Relaxed structures: amorphous Ge42Sb26Se32

A learned potential made each cell by melting and quenching, and DFT then relaxed it at 0 K.

A cell of the glass, with its volume free (Ge42Sb26Se32), relaxed in r2SCAN+rVV10:
100
Lattice="14.0143 0 0 0 14.0143 0 0 0 14.0143" pbc="T T T"
Ge 12.075 5.089 0.029
Se 8.935 0.557 0.221
Ge 9.536 5.414 0.421
Se 4.523 11.793 0.572
Se 6.3 6.764 0.67
Sb 13.978 11.74 0.677
Sb 3.877 4.332 1.162
Sb 1.635 9.434 1.359
Ge 6.353 3.204 1.533
Ge 12.045 10.069 1.468
Ge 9.595 7.581 1.551
Ge 3.377 13.614 1.694
Ge 10.009 2.043 1.844
Ge 12.49 2.224 1.91
Se 13.109 4.526 2.103
Ge 8.463 9.699 2.099
Ge 8.607 3.982 2.221
Se 13.471 8.335 2.426
Se 2.438 2.669 2.632
Sb 5.472 0.933 2.827
Sb 7.72 12.997 2.776
Ge 5.546 7.231 2.912
Se 10.415 10.864 3.045
Se 13.817 12.747 3.074
Se 3.157 7.034 3.195
Se 2.629 10.277 3.603
Ge 2.119 12.593 3.622
Ge 9.343 0.777 3.843
Se 10.327 6.927 3.812
Ge 6.807 9.175 3.909
Se 6.045 5.309 4.211
Ge 12.402 1.746 4.363
Ge 9.111 4.561 4.656
Sb 1.507 3.83 4.792
Sb 5.503 11.39 4.827
Se 11.48 3.818 5.232
Ge 8.644 7.993 5.236
Se 11.12 13.907 5.157
Se 7.97 12.066 5.344
Se 7.985 2.18 5.354
Ge 3.776 6.098 5.418
Se 0.397 1.621 5.629
Se 13.186 7.356 5.646
Sb 4.896 0.579 5.661
Se 4.552 8.307 6.215
Sb 2.356 13.311 6.226
Se 10.167 9.407 6.547
Sb 3.678 2.987 6.583
Ge 1.279 6.788 6.738
Sb 8.028 6.113 7.095
Sb 4.264 11.43 7.447
Ge 5.93 4.402 7.464
Ge 11.724 7.635 7.456
Ge 8.819 1.762 7.647
Se 12.989 11.188 7.571
Sb 11.251 2.875 7.976
Se 0.543 4.773 8.01
Sb 8.733 13.097 8.271
Se 1.339 8.634 8.445
Sb 10.348 5.598 8.649
Ge 8.728 10.076 8.615
Sb 4.633 8.34 8.799
Ge 7.242 8.03 8.905
Ge 5.932 13.005 8.927
Sb 2.778 1.632 8.954
Ge 7.034 2.858 9.011
Ge 11.448 12.405 9.068
Ge 4.547 5.644 9.15
Ge 12.963 9.042 9.187
Ge 0.635 12.28 9.2
Se 13.067 0.155 9.456
Ge 2.345 4.494 9.635
Ge 5.28 1.267 9.754
Ge 1.59 6.98 10.307
Se 10.313 9.255 10.275
Se 13.179 6.825 10.776
Se 8.865 13.753 10.799
Sb 10.618 1.785 10.881
Se 5.608 11.503 10.878
Se 13.712 10.567 11.041
Sb 8.348 3.45 11.344
Ge 7.073 7.252 11.289
Se 5.402 5.483 11.406
Ge 11.318 11.294 11.413
Sb 9.42 6.098 11.844
Se 2.187 13.185 12.015
Sb 13.169 3.411 12.144
Ge 1.732 4.294 12.08
Se 2.624 8.18 12.074
Ge 5.247 1.276 12.212
Ge 4.527 12.933 12.464
Ge 3.335 2.652 13.11
Sb 6.047 8.912 13.16
Ge 7.211 2.135 13.444
Sb 13.399 7.336 13.405
Sb 10.732 9.016 13.458
Ge 1.959 6.363 13.628
Sb 13.327 0.991 13.676
Sb 8.282 10.673 13.682
Ge 1.993 0.737 13.877

A cell of the glass, with its volume free (Ge42Sb26Se32), relaxed in r2SCAN+rVV10:
100
Lattice="14.0189 0 0 0 14.0189 0 0 0 14.0189" pbc="T T T"
Sb 12.868 6.374 0.031
Se 3.383 9.759 0.026
Ge 9.327 2.338 0.117
Se 13.392 10.301 0.193
Sb 4.62 4.089 0.313
Sb 9.2 4.942 0.477
Sb 1.126 12.24 0.548
Ge 10.123 11.709 0.579
Se 6.614 7.717 0.701
Ge 13.68 2.354 0.821
Ge 11.448 1.196 0.912
Se 6.239 11.424 1.023
Ge 5.264 1.595 1.079
Se 10.588 8.187 1.341
Ge 7.657 1.081 1.506
Ge 6.704 5.396 1.451
Ge 4.581 8.465 1.748
Ge 8.126 12.666 1.689
Ge 12.548 4.397 1.796
Ge 11.662 10.26 1.946
Se 3.271 6.613 2.347
Ge 1.088 7.693 2.379
Ge 1.278 1.541 2.599
Ge 3.759 11.774 2.83
Ge 3.816 1.346 3.01
Sb 10.169 4.408 3.104
Sb 0.038 13.242 3.078
Sb 11.232 14.012 3.338
Ge 9.828 7.065 3.366
Sb 0.22 5.393 3.55
Ge 7.471 7.999 3.72
Se 7.897 1.8 3.797
Se 6.605 5.597 3.818
Se 4.635 9.675 3.818
Se 8.217 11.956 3.963
Se 3.889 3.452 4.164
Ge 0.731 9.263 4.349
Ge 1.483 3.195 4.449
Ge 12.312 9.875 4.389
Ge 1.766 11.501 4.352
Ge 4.462 13.513 4.492
Ge 6.911 13.802 4.781
Sb 12.24 2.111 5.027
Ge 11.23 7.827 5.179
Se 11.635 11.713 5.799
Sb 13.014 6.086 6.015
Sb 3.409 6.441 6.005
Se 7.552 8.571 6.244
Ge 0.01 0.409 6.365
Se 9.274 3.965 6.437
Sb 1.079 7.984 6.714
Sb 3.547 0.21 6.904
Ge 1.233 2.614 6.85
Sb 1.548 12.123 6.942
Ge 9.642 7.801 7.056
Se 7.427 13.782 7.127
Sb 10.979 2.166 7.618
Ge 3.018 4.261 7.602
Sb 4.13 10.707 7.658
Sb 12.669 10.407 7.814
Ge 8.747 11.173 7.751
Sb 5.424 3.027 7.912
Ge 9.016 5.589 8.088
Ge 4.436 7.847 8.074
Sb 13.245 3.94 8.267
Sb 6.322 5.773 8.289
Ge 5.479 13.14 8.554
Se 13.134 0.36 8.655
Se 10.429 9.299 8.784
Se 9.873 12.885 9.452
Se 7.212 10.416 9.731
Se 2.207 4.795 9.802
Ge 12.323 12.294 9.831
Ge 2.971 7.055 9.976
Ge 3.149 11.01 10.189
Se 4.847 2.191 10.331
Se 12.946 7.412 10.386
Se 0.882 10.305 10.446
Sb 9.902 4.997 10.618
Se 2.709 13.348 10.554
Ge 13.469 3.256 10.86
Ge 6.378 5.823 10.921
Ge 8.607 11.717 11.147
Ge 1.064 8.062 11.265
Se 11.743 1.666 11.354
Sb 9.165 2.221 11.413
Ge 12.433 5.401 11.602
Se 8.422 6.928 11.565
Se 4.5 6.933 11.882
Sb 5.058 10.026 11.923
Sb 6.323 3.425 12.049
Sb 0.441 13.572 11.953
Se 7.469 13.581 12.09
Sb 1.243 2.328 12.655
Se 9.531 10.247 12.756
Ge 5.542 12.462 12.992
Se 4.083 0.294 13.44
Se 11.341 13.345 13.391
Se 1.269 5.498 13.494
Ge 1.17 8.083 13.827

A cell of the glass, with its volume free (Ge42Sb26Se32), relaxed in r2SCAN+rVV10:
100
Lattice="14.0006 0 0 0 14.0006 0 0 0 14.0006" pbc="T T T"
Sb 12.46 13.017 0.013
Se 13.464 2.836 0.162
Ge 13.769 10.679 0.358
Se 9.767 6.474 0.52
Se 2.786 0.979 0.691
Sb 8.821 1.246 0.807
Ge 7.187 11.273 1.082
Se 6.318 1.808 1.199
Ge 13.466 6.701 1.477
Sb 2.009 11.629 1.505
Ge 1.854 7.239 1.678
Ge 10.288 9.793 1.849
Ge 12.645 9.041 1.856
Ge 3.349 5.348 2.319
Ge 8.557 12.975 2.265
Se 10.811 12.05 2.521
Ge 5.498 6.643 2.583
Sb 13.725 2.704 2.806
Sb 6.146 9.702 2.946
Se 10.18 3.191 2.957
Ge 9.022 6.545 2.959
Se 0.308 13.126 3.047
Se 7.245 4.936 3.067
Sb 2.488 9.346 3.232
Sb 2.581 2.93 3.295
Se 4.484 12.98 3.44
Ge 13.117 5.279 3.452
Ge 8.687 8.92 3.522
Ge 10.767 5.213 4.173
Sb 13.77 9.162 4.309
Ge 2.699 0.092 4.731
Se 11.873 0.749 4.727
Ge 7.989 12.845 4.708
Ge 5.829 11.593 4.872
Ge 13.812 11.778 4.937
Ge 9.976 2.092 5.109
Se 5.467 7.285 5.056
Se 5.243 3.371 5.151
Sb 0.899 6.195 5.256
Se 7.913 1.035 5.703
Sb 10.229 9.208 5.736
Se 1.492 3.463 5.757
Ge 6.794 5.229 5.818
Ge 11.872 12.817 6.117
Se 1.872 12.145 6.18
Ge 9.634 11.797 6.273
Sb 10.066 4.302 6.649
Ge 3.674 6.567 6.668
Ge 8.317 7.537 6.83
Ge 3.708 2.999 6.854
Se 3.13 8.99 6.914
Se 4.056 0.606 7.015
Ge 4.857 10.836 7.239
Ge 13.308 6.251 7.459
Se 12.465 4.012 7.686
Se 7.004 9.454 7.844
Se 13.759 10.054 7.911
Se 12.739 13.84 8.12
Se 5.55 5.964 8.289
Ge 1.977 13.681 8.297
Sb 11.722 8.302 8.459
Ge 9.072 12.734 8.538
Sb 10.011 1.289 8.694
Se 9.402 6.649 8.963
Sb 6.413 12.776 9.006
Se 1.08 6.58 9.116
Se 7.711 2.497 9.196
Ge 2.066 9.527 9.205
Sb 4.442 3.855 9.288
Se 3.005 11.853 9.612
Sb 13.183 11.846 9.787
Sb 1.652 4.26 10.15
Ge 6.457 8.903 10.137
Sb 10.387 11.032 10.105
Se 4.261 8.095 10.578
Ge 6.99 0.756 10.679
Ge 8.083 7.198 10.92
Se 10.717 1.505 11.227
Sb 7.101 11.248 11.3
Sb 12.08 5.082 11.353
Sb 12.083 7.979 11.419
Se 4.85 1.508 11.545
Sb 7.292 4.725 11.592
Sb 0.559 9.475 12.107
Se 0.317 13.638 12.132
Ge 8.919 0.212 12.293
Ge 2.07 5.388 12.558
Ge 10.313 12.133 12.553
Ge 1.395 1.74 12.689
Ge 9.596 8.154 12.674
Sb 9.835 4.245 13.025
Se 3.508 11.053 13.048
Sb 4.689 8.669 13.092
Ge 2.21 7.725 13.31
Ge 5.627 12.144 13.389
Ge 13.731 5.182 13.465
Se 6.026 5.924 13.579
Ge 4.957 0.52 13.725
Ge 9.085 10.323 13.76
Sb 4.04 4.181 13.939

A cell of the glass, with its volume free (Ge42Sb26Se32), relaxed in r2SCAN+rVV10:
100
Lattice="14.0073 0 0 0 14.0073 0 0 0 14.0073" pbc="T T T"
Ge 4.322 8.692 0.158
Ge 11.19 3.758 0.326
Ge 12.129 12.487 0.646
Se 8.042 10.036 0.652
Se 3.76 4.709 0.964
Ge 9.837 1.824 1.103
Ge 2.658 11.939 1.07
Ge 1.533 0.211 1.159
Se 7.576 2.652 1.23
Sb 0.65 10.229 1.47
Ge 4.545 2.379 1.561
Se 13.114 4.36 1.647
Sb 2.315 7.821 1.702
Ge 6.207 8.932 1.714
Se 6.238 13.403 1.729
Se 13.254 0.385 1.907
Ge 9.215 6.737 1.892
Ge 10.555 8.904 1.93
Se 6.823 6.65 2.159
Se 11.319 11.471 2.738
Ge 4.408 12.265 2.822
Se 2.404 1.629 2.888
Se 12.569 7.943 3.227
Se 10.16 0.979 3.318
Ge 12.181 5.542 3.464
Se 9.838 5.19 3.691
Se 5.263 3.367 3.869
Sb 5.534 10.121 3.996
Se 3.446 8.604 4.106
Sb 9.136 12.004 4.105
Ge 12.628 13.314 4.256
Se 9.297 9.276 4.356
Ge 3.438 13.912 4.464
Se 0.456 11.491 4.634
Ge 8.743 2.69 4.731
Sb 5.295 5.903 5.087
Ge 5.032 1.562 5.444
Se 13.285 4.913 5.401
Ge 11.389 8.424 5.517
Se 7.265 0.59 5.823
Se 13.935 1.099 5.814
Se 10.605 12.736 6.171
Ge 1.716 13.173 6.218
Ge 13.086 10.225 6.27
Se 7.031 4.385 6.424
Se 4.688 12.048 6.53
Se 10.483 2.856 6.575
Ge 11.162 5.348 6.657
Se 6.891 7.83 6.755
Sb 0.638 8.076 6.856
Se 3.594 5.977 7.116
Ge 7.801 10.161 7.237
Sb 2.962 9.811 7.296
Sb 4.851 2.89 7.803
Ge 13.043 0.18 7.85
Ge 8.222 5.833 8.072
Ge 13.125 11.677 8.31
Se 2.943 0.823 8.418
Sb 6.914 0.917 8.428
Sb 9.928 8.8 8.397
Ge 5.208 7.194 8.465
Sb 9.28 12.727 8.571
Ge 5.291 12.631 8.729
Se 12.727 5.092 8.802
Sb 9.131 3.268 9.226
Sb 13.379 7.683 9.347
Sb 1.59 11.3 9.306
Sb 10.918 0.935 9.374
Se 6.438 10.568 9.441
Ge 11.052 10.959 9.539
Sb 0.658 1.435 9.56
Ge 4.309 9.163 9.675
Se 6.432 5.613 9.817
Sb 1.82 4.116 10.135
Ge 3.38 13.16 10.296
Ge 11.098 4.65 10.547
Sb 1.875 7.161 10.645
Sb 8.637 8.428 10.936
Sb 4.478 3.298 11.077
Ge 1.865 9.776 11.492
Se 8.005 2.48 11.644
Ge 0.371 13.751 11.664
Ge 12.018 0.792 11.841
Ge 10.502 6.711 11.833
Sb 8.439 12.949 11.996
Sb 10.182 10.611 12.086
Ge 12.255 3.225 12.198
Se 5.078 7.275 12.377
Ge 0.623 3.772 12.492
Se 3.915 1.398 12.825
Sb 13.559 10.281 12.785
Sb 4.029 11.071 12.898
Ge 1.512 1.492 13.088
Ge 5.192 4.966 13.114
Ge 7.595 4.128 13.348
Sb 0.895 6.364 13.255
Sb 12.39 7.713 13.493
Ge 10.372 13.955 13.556
Ge 9.558 5.52 13.792
Ge 6.638 11.909 13.839

A cell of the glass, with its volume free (Ge42Sb26Se32), relaxed in r2SCAN+rVV10:
100
Lattice="14.1232 0 0 0 14.1232 0 0 0 14.1232" pbc="T T T"
Se 12.232 2.595 0.191
Ge 2.678 12.626 0.35
Sb 11.041 12.927 0.846
Se 2.008 4.95 1.007
Ge 12.436 10.59 0.957
Ge 13.13 0.601 1.147
Sb 9.12 1.194 1.138
Sb 6.232 11.849 1.28
Sb 3.516 8.871 1.392
Sb 4.316 1.289 1.662
Se 5.832 4.611 1.791
Ge 6.783 0.205 2.113
Se 11.874 6.879 2.178
Se 8.789 9.193 2.482
Se 0.119 11.324 2.453
Ge 11.208 9.133 2.592
Ge 3.571 4.797 2.807
Sb 9.737 3.451 2.854
Sb 3.497 12.965 2.882
Ge 7.554 5.848 3.311
Se 13.983 4.335 3.407
Sb 1.55 8.3 3.542
Ge 13.197 0.825 3.57
Se 3.422 2.616 3.748
Ge 12.132 2.975 4.186
Sb 11.139 13.429 4.229
Se 5.602 9.798 4.259
Sb 13.234 6.584 4.356
Ge 3.45 6.627 4.501
Ge 5.788 7.4 4.53
Ge 7.907 10.212 4.483
Ge 12.986 11.513 4.469
Sb 1.393 0.007 4.611
Ge 7.07 0.155 4.56
Ge 8.444 2.233 4.859
Se 11.758 9.499 4.894
Se 6.655 3.998 5.023
Se 8.32 12.319 5.505
Sb 2.635 10.059 5.617
Se 10.007 5.619 5.794
Se 5.244 0.055 6.061
Ge 1.048 2.276 6.22
Se 8.727 8.775 6.276
Sb 0.583 12.006 6.444
Se 3.11 5.42 6.555
Ge 4.593 2.374 6.793
Sb 11.646 3.687 6.785
Ge 7.878 5.174 6.821
Ge 6.768 7.369 6.781
Ge 11.494 13.556 6.898
Ge 9.397 2.307 7.14
Se 13.094 1.222 7.477
Sb 1.507 8.313 7.596
Se 12.049 11.575 7.949
Se 2.509 1.556 8.049
Se 9.561 0.135 8.061
Se 12.51 7.766 8.061
Se 4.942 11.116 8.101
Ge 9.169 10.376 8.213
Ge 3.602 6.958 8.463
Ge 8.029 3.619 8.814
Se 5.858 2.346 9.13
Ge 6.009 7.616 9.09
Sb 0.449 4.217 9.23
Ge 10.425 8.356 9.198
Se 1.21 10.277 9.315
Sb 0.689 13.895 9.447
Sb 6.739 10.105 9.73
Ge 3.403 11.157 9.941
Ge 12.918 6.238 10.021
Ge 2.793 5.287 10.147
Sb 10.17 5.806 10.054
Ge 7.23 5.733 10.262
Ge 5.114 4.307 10.474
Se 3.013 13.403 10.64
Ge 0.06 2.027 10.906
Se 11.466 9.613 11.047
Ge 13.802 8.474 11.054
Se 10.03 2.631 11.209
Sb 8.77 12.968 11.568
Se 2.39 7.107 11.81
Sb 13.72 12.289 11.88
Ge 11.982 1.615 12.117
Sb 4.53 10.124 12.158
Ge 11.326 13.341 12.356
Sb 8.072 1.509 12.54
Ge 7.465 6.414 12.645
Se 8.022 8.768 12.626
Se 1.625 1.882 12.719
Se 4.946 3.465 12.718
Sb 11.128 6.071 12.734
Sb 4.967 12.896 13.007
Ge 10.504 8.705 13.191
Ge 13.997 9.78 13.24
Ge 5.395 5.586 13.724
Ge 2.232 10.324 13.738
Ge 0.772 13.968 13.663
Se 8.981 5.272 14.043
Ge 3.221 6.686 14.017
Sb 8.711 11.37 13.97

A cell of the glass, with its volume free (Ge42Sb26Se32), relaxed in r2SCAN+rVV10:
100
Lattice="14.0894 0 0 0 14.0894 0 0 0 14.0894" pbc="T T T"
Sb 13.28 7.481 0.026
Se 8.102 4.844 0.206
Se 3.272 0.402 0.474
Se 4.317 3.814 0.505
Sb 2.039 7.055 0.562
Sb 10.795 9.468 0.827
Sb 6.831 11.893 0.929
Se 9.605 1.062 1.174
Ge 11.859 4.025 1.25
Se 6.037 7.444 1.296
Ge 4.384 10.687 1.467
Ge 0.513 11.782 1.468
Ge 11.836 1.613 2.022
Ge 9.651 4.896 1.992
Ge 2.766 12.697 1.965
Se 6.174 1.333 2.429
Se 13.647 5.007 2.511
Ge 12.874 13.404 2.515
Sb 8.542 10.285 2.575
Ge 3.44 3.763 2.75
Se 0.701 9.862 2.831
Ge 12.49 9.123 2.945
Sb 1.259 2.253 2.963
Ge 2.752 6.185 3.007
Se 9.725 7.079 2.956
Ge 8.463 1.542 3.234
Ge 4.839 7.488 3.342
Sb 5.676 12.98 3.298
Sb 10.429 12.337 3.475
Se 8.307 3.904 3.696
Se 4.414 9.823 3.732
Ge 13.128 6.891 3.895
Ge 2.242 0.005 4.033
Se 11.371 2.46 4.244
Ge 5.306 2.905 4.345
Se 1.315 7.147 4.685
Ge 13.954 13.632 4.748
Ge 11.627 10.4 4.846
Sb 9.271 0.034 5.426
Sb 6.176 6.32 5.449
Ge 9.702 6.536 5.42
Ge 4.011 1.018 5.498
Ge 7.121 12.49 5.532
Sb 0.937 3.57 5.565
Ge 13.165 1.691 5.665
Se 12.13 6.278 5.922
Ge 9.908 9.027 5.958
Ge 13.243 11.744 6.117
Se 3.917 5.39 6.292
Ge 7.802 10.274 6.476
Se 2.913 10.309 6.743
Se 6.013 8.635 6.792
Ge 5.268 13.474 6.881
Ge 2.743 2.297 7.154
Se 11.665 1.861 7.604
Ge 0.721 10.738 7.677
Sb 11.352 12.638 7.746
Sb 1.038 0.39 7.845
Se 0.082 8.527 8.127
Ge 3.859 11.956 8.256
Ge 2.548 8.108 8.38
Sb 10.728 9.878 8.435
Se 6.776 2.662 8.553
Ge 3.83 4.136 8.587
Sb 10.021 4.51 8.643
Se 1.535 5.3 8.719
Ge 6.282 0.326 8.9
Ge 8.242 10.74 8.877
Ge 6.36 6.994 8.971
Se 8.872 6.89 9.064
Ge 13.43 1.807 9.239
Se 12.217 5.642 9.503
Sb 8.644 13.327 9.48
Sb 1.508 12.387 9.677
Ge 14.037 4.072 9.981
Ge 6.827 9.202 10.247
Ge 4.809 10.688 10.18
Ge 12.59 12.611 10.202
Se 2.871 9.362 10.641
Ge 7.268 3.205 10.835
Ge 5.057 0.514 11.014
Se 9.634 3.387 11.007
Se 3.055 1.754 11.068
Se 12.518 0.764 11.167
Sb 10.901 8.996 11.241
Se 6.346 5.339 11.431
Ge 10.712 11.64 11.602
Sb 13.755 8.876 11.659
Se 4.573 12.414 12.012
Se 8.585 12.718 11.98
Sb 8.728 6.296 12.154
Ge 2.168 13.837 12.43
Se 6.632 1.589 12.451
Se 7.528 8.754 12.527
Sb 0.403 3.486 12.602
Sb 2.854 5.011 12.833
Sb 12.168 5.124 12.918
Sb 0.1 11.461 12.947
Sb 4.36 8.608 13.78
Sb 11.621 12.115 14.001
